Relaxed structures from a DFT study of the (21-31) twin boundary in WC-type TaN

They can include metastable forms and reference structures, such as a clean host or a free molecule. Learned potentials proposed many of the starting structures, and made any amorphous part.

One form of the boundary (TaN), relaxed in r2SCAN:
{"group": "P2_1", "cell": {"a": 4.116, "b": 26.54, "c": 5.847, "beta": 101.05}, "sites": [["N", "2a", 0.0191, 0.125, 0.9025], ["N", "2a", 0.0319, 0.3838, 0.3488], ["N", "2a", 0.1258, 0.9531, 0.2958], ["N", "2a", 0.1389, 0.5562, 0.7414], ["N", "2a", 0.1798, 0.1919, 0.5399], ["N", "2a", 0.2032, 0.3196, 0.9906], ["N", "2a", 0.2178, 0.7821, 0.7124], ["N", "2a", 0.2438, 0.7257, 0.1551], ["N", "2a", 0.2833, 0.0217, 0.9377], ["N", "2a", 0.2954, 0.4873, 0.3837], ["N", "2a", 0.4062, 0.852, 0.3328], ["N", "2a", 0.4097, 0.6601, 0.777], ["N", "2a", 0.4404, 0.0901, 0.5798], ["N", "2a", 0.4534, 0.4185, 0.0246], ["Ta", "2a", 0.0286, 0.947, 0.909], ["Ta", "2a", 0.0753, 0.1895, 0.1554], ["Ta", "2a", 0.0766, 0.6187, 0.4854], ["Ta", "2a", 0.1249, 0.378, 0.7323], ["Ta", "2a", 0.1868, 0.0158, 0.5507], ["Ta", "2a", 0.2348, 0.5503, 0.1276], ["Ta", "2a", 0.2679, 0.2567, 0.8092], ["Ta", "2a", 0.284, 0.8442, 0.9473], ["Ta", "2a", 0.3041, 0.3091, 0.3668], ["Ta", "2a", 0.3436, 0.0849, 0.1929], ["Ta", "2a", 0.3443, 0.7214, 0.523], ["Ta", "2a", 0.3921, 0.4815, 0.7707], ["Ta", "2a", 0.452, 0.9125, 0.5856], ["Ta", "2a", 0.4986, 0.6532, 0.1648]]}

One form of the boundary (54 N and 54 Ta atoms), relaxed in r2SCAN:
108
Lattice="8.2328 0 0 1.1206 5.7389 0 0 0 26.007" pbc="T T T"
Ta 1.616 0.457 0.617
Ta 5.735 0.453 0.641
N 1.647 2.675 0.773
N 5.78 2.674 0.797
Ta 7.813 2.289 1.529
Ta 3.72 2.298 1.561
N 3.757 4.511 1.691
N 7.861 4.518 1.701
Ta 1.682 4.139 2.434
Ta 5.819 4.135 2.496
N 0.583 0.607 2.577
N 4.742 0.627 2.627
Ta 2.66 0.243 3.322
Ta 6.774 0.211 3.429
N 2.702 2.48 3.508
N 6.829 2.451 3.569
Ta 0.641 2.115 4.203
N 8.931 4.234 4.342
Ta 4.789 2.131 4.351
N 4.813 4.293 4.458
N 1.672 0.386 5.159
Ta 2.628 3.963 5.238
N 5.655 0.397 5.277
Ta 6.991 3.961 5.379
Ta 3.651 0.072 5.956
N 3.496 2.156 6.12
Ta 1.019 1.455 6.762
Ta 6.505 0.915 7.102
N 3.622 4.499 7.259
N 7.682 4.564 7.462
Ta 3.701 2.489 8.049
Ta 1.546 4.806 8.16
Ta 5.623 4.79 8.238
N 5.752 2.565 8.356
N 1.549 2.656 8.368
Ta 7.728 2.996 9.007
N 7.703 0.78 9.244
N 3.622 0.706 9.33
Ta 1.545 1.164 9.943
Ta 5.622 1.188 10.009
N 2.543 4.788 10.15
N 6.721 4.696 10.165
Ta 4.643 5.052 10.911
Ta 8.784 5.081 10.892
N 8.768 2.841 11.019
N 4.677 2.838 11.139
Ta 2.598 3.248 11.775
Ta 6.686 3.229 11.813
N 2.54 1.029 11.953
N 6.652 1.014 11.964
Ta 0.494 1.398 12.702
Ta 4.591 1.398 12.738
N 1.569 4.906 12.864
N 5.676 4.908 12.886
Ta 3.618 5.286 13.645
Ta 7.738 5.282 13.621
N 3.574 3.065 13.8
N 7.706 3.064 13.776
Ta 1.541 3.45 14.533
Ta 5.633 3.441 14.565
N 1.493 1.221 14.704
N 5.596 1.228 14.694
Ta 7.671 1.6 15.438
Ta 3.534 1.604 15.5
N 4.612 5.112 15.63
N 8.77 5.131 15.581
Ta 6.694 5.496 16.326
Ta 2.579 5.527 16.432
N 6.652 3.259 16.511
N 2.525 3.288 16.572
Ta 8.713 3.624 17.207
N 0.423 1.505 17.345
Ta 4.565 3.608 17.354
N 4.541 1.446 17.461
Ta 6.725 1.776 18.242
N 7.682 5.352 18.163
N 3.698 5.342 18.28
Ta 2.362 1.778 18.382
Ta 5.703 5.667 18.959
N 5.858 3.583 19.124
Ta 8.334 4.284 19.766
Ta 2.849 4.824 20.106
N 5.731 1.24 20.263
N 1.671 1.175 20.466
Ta 5.653 3.25 21.053
Ta 3.731 0.949 21.242
Ta 7.808 0.933 21.164
N 7.805 3.083 21.371
N 3.601 3.174 21.359
Ta 1.625 2.743 22.01
N 1.651 4.958 22.248
N 5.731 5.033 22.334
Ta 7.808 4.575 22.946
Ta 3.732 4.551 23.013
N 2.632 1.043 23.169
N 6.81 0.95 23.153
Ta 0.57 0.658 23.895
Ta 4.711 0.687 23.914
N 0.585 2.898 24.022
N 4.676 2.901 24.142
Ta 2.667 2.51 24.816
Ta 6.756 2.491 24.778
N 2.702 4.725 24.967
N 6.813 4.71 24.957
Ta 4.762 4.341 25.742
Ta 8.86 4.341 25.706
N 3.677 0.831 25.89
N 7.785 0.833 25.867

One form of the boundary (TaN), relaxed in r2SCAN:
{"group": "P2_1", "cell": {"a": 4.116, "b": 27.34, "c": 5.847, "beta": 101.05}, "sites": [["N", "2a", 0.0069, 0.1018, 0.4433], ["N", "2a", 0.0423, 0.3681, 0.8059], ["N", "2a", 0.1145, 0.9352, 0.8369], ["N", "2a", 0.149, 0.5353, 0.1992], ["N", "2a", 0.1606, 0.1699, 0.0885], ["N", "2a", 0.1978, 0.3059, 0.4571], ["N", "2a", 0.2589, 0.7005, 0.5988], ["N", "2a", 0.2724, 0.002, 0.4795], ["N", "2a", 0.3054, 0.4688, 0.8416], ["N", "2a", 0.3272, 0.2268, 0.7356], ["N", "2a", 0.398, 0.8394, 0.8745], ["N", "2a", 0.4122, 0.6349, 0.2348], ["N", "2a", 0.4286, 0.0687, 0.1225], ["N", "2a", 0.4637, 0.4017, 0.4829], ["Ta", "2a", 0.0189, 0.9295, 0.4501], ["Ta", "2a", 0.0675, 0.1632, 0.6963], ["Ta", "2a", 0.088, 0.5968, 0.9432], ["Ta", "2a", 0.1309, 0.3616, 0.1919], ["Ta", "2a", 0.1761, 0.9964, 0.0924], ["Ta", "2a", 0.234, 0.2316, 0.3594], ["Ta", "2a", 0.2455, 0.5298, 0.5857], ["Ta", "2a", 0.2788, 0.8305, 0.4902], ["Ta", "2a", 0.3332, 0.063, 0.736], ["Ta", "2a", 0.3352, 0.2953, 0.8397], ["Ta", "2a", 0.3551, 0.6984, 0.9699], ["Ta", "2a", 0.4018, 0.4629, 0.2291], ["Ta", "2a", 0.4407, 0.8965, 0.1281], ["Ta", "2a", 0.4909, 0.13, 0.3783]]}

One form of the boundary (TaN), relaxed in r2SCAN:
{"group": "P2_1", "cell": {"a": 4.116, "b": 25.196, "c": 5.847, "beta": 101.05}, "sites": [["N", "2a", 0.0004, 0.9311, 0.022], ["N", "2a", 0.0477, 0.1802, 0.237], ["N", "2a", 0.1145, 0.6146, 0.3714], ["N", "2a", 0.1307, 0.7519, 0.4551], ["N", "2a", 0.1574, 0.0036, 0.6623], ["N", "2a", 0.159, 0.3572, 0.6242], ["N", "2a", 0.2671, 0.5397, 0.0135], ["N", "2a", 0.285, 0.8245, 0.0605], ["N", "2a", 0.3168, 0.0753, 0.3049], ["N", "2a", 0.3321, 0.2903, 0.2721], ["N", "2a", 0.4198, 0.4672, 0.6571], ["N", "2a", 0.4242, 0.8956, 0.7016], ["N", "2a", 0.4518, 0.2071, 0.8438], ["Ta", "2a", 0.0342, 0.6799, 0.1176], ["Ta", "2a", 0.0627, 0.9972, 0.2771], ["Ta", "2a", 0.0967, 0.4253, 0.365], ["Ta", "2a", 0.1632, 0.8183, 0.6737], ["Ta", "2a", 0.2001, 0.6049, 0.7592], ["Ta", "2a", 0.2164, 0.0697, 0.9194], ["Ta", "2a", 0.249, 0.3522, 0.0087], ["Ta", "2a", 0.3295, 0.8882, 0.3118], ["Ta", "2a", 0.3615, 0.5344, 0.4005], ["Ta", "2a", 0.376, 0.1442, 0.56], ["Ta", "2a", 0.4193, 0.2769, 0.6365], ["Ta", "2a", 0.4396, 0.714, 0.7733], ["Ta", "2a", 0.4843, 0.9613, 0.9556]]}

The cleaved cell (28 N and 28 Ta atoms, net moment 1.1 μB), relaxed in r2SCAN:
56
Lattice="4.1164 0 0 1.1206 5.7389 0 0 0 39.5404" pbc="T T F"
Ta 1.159 3.927 7.263
N 1.297 1.904 7.445
Ta 3.33 2.147 8.067
N 4.5 5.662 8.237
Ta 1.277 0.338 8.912
N 2.32 3.844 9.101
Ta 4.403 4.235 9.891
N 4.352 1.989 10.038
Ta 2.296 2.38 10.795
N 2.262 0.164 10.934
Ta 0.208 0.542 11.698
N 1.29 4.057 11.856
Ta 3.347 4.434 12.614
N 3.312 2.213 12.768
Ta 1.254 2.589 13.527
N 1.218 0.368 13.677
Ta 3.275 0.742 14.438
N 4.357 4.264 14.591
Ta 2.301 4.641 15.357
N 2.265 2.421 15.492
Ta 4.327 2.794 16.253
N 0.17 0.568 16.416
Ta 2.231 0.953 17.169
N 3.282 4.465 17.35
Ta 1.238 4.853 18.131
N 1.238 2.647 18.191
Ta 3.268 3.006 18.981
N 3.268 0.893 19.09
Ta 1.299 1.094 19.916
N 3.982 4.102 20.592
Ta 1.925 3.637 21.304
N 0.814 0.056 21.585
Ta 3.974 5.44 22.239
N 2.78 1.911 22.444
Ta 0.778 1.539 23.134
N 0.827 3.739 23.288
Ta 2.877 3.362 24.049
N 2.925 5.599 24.209
Ta 4.983 5.218 24.966
N 3.895 1.7 25.127
Ta 1.837 1.317 25.884
N 1.872 3.537 26.034
Ta 3.93 3.162 26.795
N 3.968 5.382 26.947
Ta 1.911 5.008 27.704
N 0.829 1.484 27.863
Ta 2.883 1.107 28.631
N 2.923 3.333 28.762
Ta 0.853 2.945 29.529
N 5.022 5.178 29.667
Ta 2.968 4.811 30.451
N 1.882 1.275 30.627
Ta 3.943 0.883 31.432
N 3.94 3.048 31.443
Ta 1.837 3.011 32.161
N 1.873 4.949 32.278

The cleaved cell (28 N and 28 Ta atoms, net moment 0.3 μB), relaxed in r2SCAN with forces of up to 0.25 eV/Å left:
56
Lattice="4.1164 0 0 1.1206 5.7389 0 0 0 39.5404" pbc="T T F"
N 1.255 1.787 7.007
Ta 3.169 2.043 7.546
N 3.299 0.039 7.914
Ta 1.224 0.311 8.438
N 2.466 3.812 8.657
Ta 4.441 4.242 9.369
N 4.384 1.99 9.552
Ta 2.343 2.372 10.292
N 2.29 0.136 10.465
Ta 0.227 0.523 11.211
N 1.316 4.043 11.354
Ta 3.376 4.422 12.122
N 3.339 2.201 12.276
Ta 1.282 2.579 13.033
N 1.247 0.356 13.19
Ta 3.302 0.731 13.948
N 4.385 4.253 14.102
Ta 2.328 4.629 14.866
N 2.293 2.41 15.003
Ta 4.354 2.782 15.762
N 0.196 0.557 15.927
Ta 2.257 0.942 16.679
N 3.309 4.455 16.86
Ta 1.265 4.843 17.641
N 1.265 2.636 17.703
Ta 3.295 2.996 18.491
N 3.295 0.885 18.6
Ta 1.325 1.086 19.424
N 4.008 4.095 20.103
Ta 1.952 3.631 20.814
N 0.84 0.051 21.096
Ta 4 5.434 21.749
N 2.807 1.906 21.955
Ta 0.805 1.533 22.645
N 0.853 3.733 22.799
Ta 2.903 3.357 23.559
N 2.951 5.594 23.72
Ta 5.008 5.213 24.475
N 3.92 1.695 24.637
Ta 1.862 1.313 25.393
N 1.897 3.533 25.546
Ta 3.956 3.156 26.305
N 3.991 5.377 26.458
Ta 1.932 5.002 27.211
N 0.853 1.482 27.375
Ta 2.909 1.11 28.134
N 2.949 3.325 28.282
Ta 0.887 2.939 29.056
N 5.036 5.168 29.179
Ta 2.976 4.799 29.923
N 1.926 1.274 30.122
Ta 3.969 0.859 30.911
N 3.992 3.13 31.053
Ta 1.932 2.789 31.785
N 1.96 4.892 31.867
Ta 3.966 4.677 32.533
